Relaxed structures: Pc Ag2ZnSiO4(010) on I4/mmm SrO2(001)

2 cells of Ag2ZnSiO4(010) on 6 of SrO2(001), with [101] along [100]; the film is strained by +1.8% and −2.4% in the plane and +0.3% along its normal. The learned potential PET-MAD placed the film on the substrate, for up to three pairs of terminations. DFT then relaxed up to 6 Å on each side of the interface, with the rest of the substrate held and the rest of the film rigid, and the same atoms of each slab alone.

The interface (40 Ag, 152 O, 20 Si, 36 Sr and 20 Zn atoms), relaxed in r2SCAN+rVV10:
268
Lattice="7.0633 0 0 0 10.595 0 0 0 60.48" pbc="T T F"
O 3.528 3.525 7.381
O 7.059 3.525 7.381
O 3.528 7.056 7.381
O 7.059 7.056 7.381
O 3.528 10.588 7.381
O 7.059 10.588 7.381
Sr 1.762 1.759 8.179
Sr 5.294 1.759 8.179
Sr 1.762 5.291 8.179
Sr 5.294 5.291 8.179
Sr 1.762 8.822 8.179
Sr 5.294 8.822 8.179
O 3.528 3.525 8.889
O 7.06 3.525 8.889
O 3.528 7.057 8.889
O 7.06 7.057 8.889
O 3.528 10.588 8.889
O 7.06 10.588 8.889
O 1.756 1.771 10.732
O 5.288 1.771 10.732
O 1.756 5.303 10.732
O 5.288 5.303 10.732
O 1.756 8.835 10.732
O 5.288 8.835 10.732
Sr 3.527 0 11.483
Sr 7.059 0 11.483
Sr 3.527 3.532 11.483
Sr 7.059 3.532 11.483
Sr 3.527 7.064 11.483
Sr 7.059 7.064 11.483
O 1.766 1.766 12.224
O 5.298 1.766 12.224
O 1.766 5.298 12.224
O 5.298 5.298 12.224
O 1.766 8.829 12.224
O 5.298 8.829 12.224
O 0 0 14.046
O 3.532 0 14.046
O 0 3.532 14.046
O 3.532 3.532 14.046
O 0 7.063 14.046
O 3.532 7.063 14.046
Sr 1.766 1.766 14.795
Sr 5.298 1.766 14.795
Sr 1.766 5.298 14.795
Sr 5.298 5.298 14.795
Sr 1.766 8.829 14.795
Sr 5.298 8.829 14.795
O 0 0 15.544
O 3.532 0 15.544
O 0 3.532 15.544
O 3.532 3.532 15.544
O 0 7.063 15.544
O 3.532 7.063 15.544
O 1.766 1.766 17.366
O 5.298 1.766 17.366
O 1.766 5.298 17.366
O 5.298 5.298 17.366
O 1.766 8.829 17.366
O 5.298 8.829 17.366
Sr 0 0 18.115
Sr 3.532 0 18.115
Sr 0 3.532 18.115
Sr 3.532 3.532 18.115
Sr 0 7.063 18.115
Sr 3.532 7.063 18.115
O 1.766 1.766 18.864
O 5.298 1.766 18.864
O 1.766 5.298 18.864
O 5.298 5.298 18.864
O 1.766 8.829 18.864
O 5.298 8.829 18.864
O 0 0 20.686
O 3.532 0 20.686
O 0 3.532 20.686
O 3.532 3.532 20.686
O 0 7.063 20.686
O 3.532 7.063 20.686
Sr 1.781 1.765 21.436
Sr 5.298 1.763 21.39
Sr 1.751 5.313 21.376
Sr 1.754 8.814 21.353
Sr 5.302 5.312 21.472
Sr 5.301 8.809 21.497
O 0.044 3.567 22.16
O 3.486 3.622 22.175
O 0.051 7.077 22.186
O 3.465 7.069 22.187
O 0.034 10.542 22.168
O 3.478 10.504 22.173
O 5.187 1.794 23.789
O 1.713 1.771 23.914
O 5.507 5.458 23.971
O 5.411 8.816 24.074
O 1.873 5.335 24.51
O 1.898 8.817 24.529
Sr 7.035 3.491 24.598
Sr 0.027 0.022 24.658
Sr 3.579 0.105 24.747
Sr 3.548 3.429 24.773
Sr 3.695 7.05 24.835
Sr 7.061 7.055 25.213
O 5.407 1.74 25.266
O 1.754 1.752 25.417
O 5.233 5.126 25.408
O 5.212 8.949 25.56
O 1.474 4.959 25.918
O 1.615 9.038 26
O 3.423 0.854 27.438
O 3.43 6.499 27.392
O 4.083 3.404 27.468
O 6.125 6.928 27.533
Zn 2.669 4.724 27.601
O 6.082 1.616 27.652
Zn 2.735 9.65 27.671
Ag 6.18 9.94 27.72
Ag 6.124 4.521 27.761
Ag 1.263 1.749 27.984
Si 4.537 1.912 28.029
Si 4.678 7.177 28.222
Ag 1.249 7.094 28.322
O 4.304 8.768 28.327
O 1.19 4.149 28.693
O 1.149 9.446 28.732
O 4.493 1.895 29.694
O 4.714 6.564 29.747
Ag 4.356 4.362 30.27
Si 0.919 4.472 30.288
Si 0.812 9.767 30.302
O 0.547 0.761 30.52
O 0.722 6.082 30.487
Ag 4.36 9.877 30.486
Ag 2.559 1.631 30.672
O 6.514 8.982 30.742
Zn 6.077 1.858 30.842
O 6.624 3.725 30.779
Ag 2.789 7.107 30.81
Zn 6.194 7.077 30.899
O 2.221 3.989 31.147
O 2.115 9.305 31.177
O 5.665 1.447 32.731
O 5.665 6.745 32.731
Zn 2.587 4.442 33.003
Zn 2.587 9.74 33.003
O 3.026 1.036 33.08
Ag 6.149 4.452 33.052
O 3.026 6.333 33.08
Ag 6.149 9.75 33.052
Ag 0.812 1.723 33.503
Ag 0.812 7.021 33.503
Si 4.35 1.814 33.635
O 4.122 3.428 33.56
Si 4.35 7.111 33.635
O 4.122 8.725 33.56
O 1.093 4.001 34.162
O 1.093 9.299 34.162
O 4.623 1.357 35.183
O 4.623 6.655 35.183
Si 0.819 4.46 35.709
Si 0.819 9.758 35.709
O 0.591 0.777 35.783
Ag 4.347 4.376 35.843
O 0.591 6.075 35.783
Ag 4.347 9.674 35.843
Ag 2.616 1.803 36.295
Zn 6.12 1.791 36.341
O 6.559 3.683 36.265
Ag 2.616 7.1 36.295
Zn 6.12 7.089 36.341
O 6.559 8.98 36.265
O 2.134 4.096 36.614
O 2.134 9.394 36.614
O 5.665 1.447 38.204
O 5.665 6.745 38.204
Zn 2.587 4.442 38.477
Ag 6.149 4.452 38.525
Zn 2.587 9.74 38.477
Ag 6.149 9.75 38.525
O 3.026 1.036 38.554
O 3.026 6.333 38.554
Ag 0.812 1.723 38.976
O 4.122 3.428 39.033
Ag 0.812 7.021 38.976
O 4.122 8.725 39.033
Si 4.35 1.814 39.108
Si 4.35 7.111 39.108
O 1.093 4.001 39.635
O 1.093 9.299 39.635
O 4.623 1.357 40.657
O 4.623 6.655 40.657
Si 0.819 4.46 41.182
Si 0.819 9.758 41.182
O 0.591 0.777 41.256
Ag 4.347 4.376 41.316
O 0.591 6.075 41.256
Ag 4.347 9.674 41.316
O 6.559 3.683 41.738
O 6.559 8.98 41.738
Ag 2.616 1.803 41.768
Zn 6.12 1.791 41.814
Ag 2.616 7.1 41.768
Zn 6.12 7.089 41.814
O 2.134 4.096 42.088
O 2.134 9.394 42.088
O 5.665 1.447 43.677
O 5.665 6.745 43.677
Zn 2.587 4.442 43.95
Zn 2.587 9.74 43.95
O 3.026 1.036 44.027
Ag 6.149 4.452 43.998
O 3.026 6.333 44.027
Ag 6.149 9.75 43.998
Ag 0.812 1.723 44.45
Ag 0.812 7.021 44.45
O 4.122 3.428 44.506
O 4.122 8.725 44.506
Si 4.35 1.814 44.582
Si 4.35 7.111 44.582
O 1.093 4.001 45.109
O 1.093 9.299 45.109
O 4.623 1.357 46.13
O 4.623 6.655 46.13
O 0.591 0.777 46.73
Si 0.819 4.46 46.656
O 0.591 6.075 46.73
Si 0.819 9.758 46.656
Ag 4.347 4.376 46.79
Ag 4.347 9.674 46.79
Ag 2.616 1.803 47.241
O 6.559 3.683 47.212
Ag 2.616 7.1 47.241
O 6.559 8.98 47.212
Zn 6.12 1.791 47.288
Zn 6.12 7.089 47.288
O 2.134 4.096 47.561
O 2.134 9.394 47.561
O 5.66 1.391 49.128
O 5.66 6.689 49.128
Zn 2.582 4.446 49.441
Zn 2.582 9.743 49.441
O 2.996 1.046 49.518
Ag 6.162 4.405 49.518
O 2.996 6.343 49.518
Ag 6.162 9.703 49.518
Ag 0.807 1.789 49.824
Ag 0.807 7.086 49.824
O 4.127 3.414 49.908
O 4.127 8.712 49.908
Si 4.345 1.812 50.015
Si 4.345 7.109 50.015
O 1.082 4.086 50.609
O 1.082 9.383 50.609
O 4.679 1.361 51.568
O 4.679 6.658 51.568
Si 0.86 4.528 52.195
Si 0.86 9.826 52.195
O 0.694 0.862 52.279
Zn 6.304 2.027 52.286
O 0.694 6.16 52.279
Zn 6.304 7.324 52.286
Ag 4.253 4.406 52.523
Ag 4.253 9.703 52.523
Ag 2.706 1.947 52.599
Ag 2.706 7.244 52.599
O 6.496 3.846 52.663
O 6.496 9.144 52.663
O 2.142 4.083 53.064
O 2.142 9.381 53.064

The strained slab of Pc Ag2ZnSiO4(010) alone (40 Ag, 80 O, 20 Si and 20 Zn atoms), relaxed in r2SCAN+rVV10:
160
Lattice="7.0633 0 0 0 10.595 0 0 0 40.32" pbc="T T F"
O 5.712 1.463 7.261
O 5.712 6.764 7.261
O 3.001 1.209 7.635
O 3.002 6.506 7.634
Ag 6.25 4.607 7.7
Ag 6.25 9.902 7.698
Ag 0.758 1.755 7.819
Ag 0.76 7.052 7.817
Zn 2.804 4.69 8.032
Zn 2.803 9.988 8.033
Si 4.42 1.895 8.121
O 4.253 3.525 8.052
Si 4.42 7.193 8.122
O 4.251 8.823 8.056
O 1.171 4.027 8.732
O 1.171 9.323 8.732
O 4.63 1.442 9.704
O 4.631 6.736 9.703
Si 0.843 4.455 10.29
Si 0.842 9.752 10.29
O 0.627 0.763 10.403
O 0.628 6.061 10.403
Ag 4.37 4.444 10.495
Ag 4.369 9.744 10.495
Ag 2.657 1.737 10.793
O 6.553 3.695 10.786
Ag 2.659 7.036 10.793
O 6.551 8.992 10.785
Zn 6.139 1.792 10.863
Zn 6.139 7.089 10.863
O 2.156 4.023 11.175
O 2.154 9.321 11.175
O 5.685 1.441 12.746
O 5.685 6.739 12.746
Zn 2.607 4.436 13.019
Zn 2.607 9.733 13.019
O 3.046 1.029 13.096
Ag 6.169 4.446 13.067
O 3.046 6.327 13.096
Ag 6.169 9.744 13.067
Ag 0.832 1.717 13.518
Ag 0.832 7.014 13.518
O 4.142 3.421 13.575
O 4.142 8.719 13.575
Si 4.37 1.808 13.65
Si 4.37 7.105 13.65
O 1.113 3.995 14.177
O 1.113 9.293 14.177
O 4.642 1.351 15.199
O 4.642 6.648 15.199
Si 0.839 4.454 15.725
Si 0.839 9.752 15.725
O 0.61 0.771 15.798
O 0.61 6.068 15.798
Ag 4.366 4.37 15.858
Ag 4.366 9.667 15.858
Ag 2.635 1.796 16.31
O 6.578 3.677 16.28
Ag 2.635 7.094 16.31
O 6.578 8.974 16.28
Zn 6.14 1.785 16.357
Zn 6.14 7.083 16.357
O 2.154 4.09 16.63
O 2.154 9.388 16.63
O 5.685 1.441 18.219
O 5.685 6.739 18.219
Zn 2.607 4.436 18.492
Ag 6.169 4.446 18.541
Zn 2.607 9.733 18.492
Ag 6.169 9.744 18.541
O 3.046 1.029 18.569
O 3.046 6.327 18.569
Ag 0.832 1.717 18.992
O 4.142 3.421 19.049
Ag 0.832 7.014 18.992
O 4.142 8.719 19.049
Si 4.37 1.808 19.124
Si 4.37 7.105 19.124
O 1.113 3.995 19.651
O 1.113 9.293 19.651
O 4.642 1.351 20.672
O 4.642 6.648 20.672
Si 0.839 4.454 21.198
Si 0.839 9.752 21.198
O 0.61 0.771 21.272
Ag 4.366 4.37 21.332
O 0.61 6.068 21.272
Ag 4.366 9.667 21.332
Ag 2.635 1.796 21.784
Zn 6.14 1.785 21.83
O 6.578 3.677 21.754
Ag 2.635 7.094 21.784
Zn 6.14 7.083 21.83
O 6.578 8.974 21.754
O 2.154 4.09 22.103
O 2.154 9.388 22.103
O 5.685 1.441 23.693
O 5.685 6.739 23.693
O 3.046 1.029 24.042
Zn 2.607 4.436 23.965
Ag 6.169 4.446 24.014
O 3.046 6.327 24.042
Zn 2.607 9.733 23.965
Ag 6.169 9.744 24.014
Ag 0.832 1.717 24.465
O 4.142 3.421 24.522
Ag 0.832 7.014 24.465
O 4.142 8.719 24.522
Si 4.37 1.808 24.597
Si 4.37 7.105 24.597
O 1.113 3.995 25.124
O 1.113 9.293 25.124
O 4.642 1.351 26.145
O 4.642 6.648 26.145
O 0.61 0.771 26.745
Si 0.839 4.454 26.671
O 0.61 6.068 26.745
Si 0.839 9.752 26.671
Ag 4.366 4.37 26.805
Ag 4.366 9.667 26.805
O 6.578 3.677 27.227
O 6.578 8.974 27.227
Ag 2.635 1.796 27.257
Zn 6.14 1.785 27.303
Ag 2.635 7.094 27.257
Zn 6.14 7.083 27.303
O 2.154 4.09 27.576
O 2.154 9.388 27.576
O 5.68 1.385 29.144
O 5.68 6.683 29.144
O 3.016 1.04 29.533
Zn 2.601 4.439 29.456
Ag 6.182 4.399 29.534
O 3.016 6.337 29.533
Zn 2.601 9.737 29.456
Ag 6.182 9.697 29.534
Ag 0.826 1.782 29.839
Ag 0.826 7.08 29.839
O 4.147 3.408 29.923
O 4.147 8.706 29.923
Si 4.365 1.805 30.031
Si 4.365 7.103 30.031
O 1.101 4.079 30.624
O 1.101 9.377 30.624
O 4.699 1.355 31.584
O 4.699 6.652 31.584
Si 0.879 4.522 32.211
Si 0.879 9.819 32.211
O 0.714 0.856 32.294
Zn 6.323 2.021 32.301
O 0.714 6.154 32.294
Zn 6.323 7.318 32.301
Ag 4.273 4.399 32.538
Ag 4.273 9.697 32.538
Ag 2.726 1.94 32.614
Ag 2.726 7.238 32.614
O 6.515 3.84 32.678
O 6.515 9.137 32.678
O 2.161 4.077 33.079
O 2.161 9.375 33.079
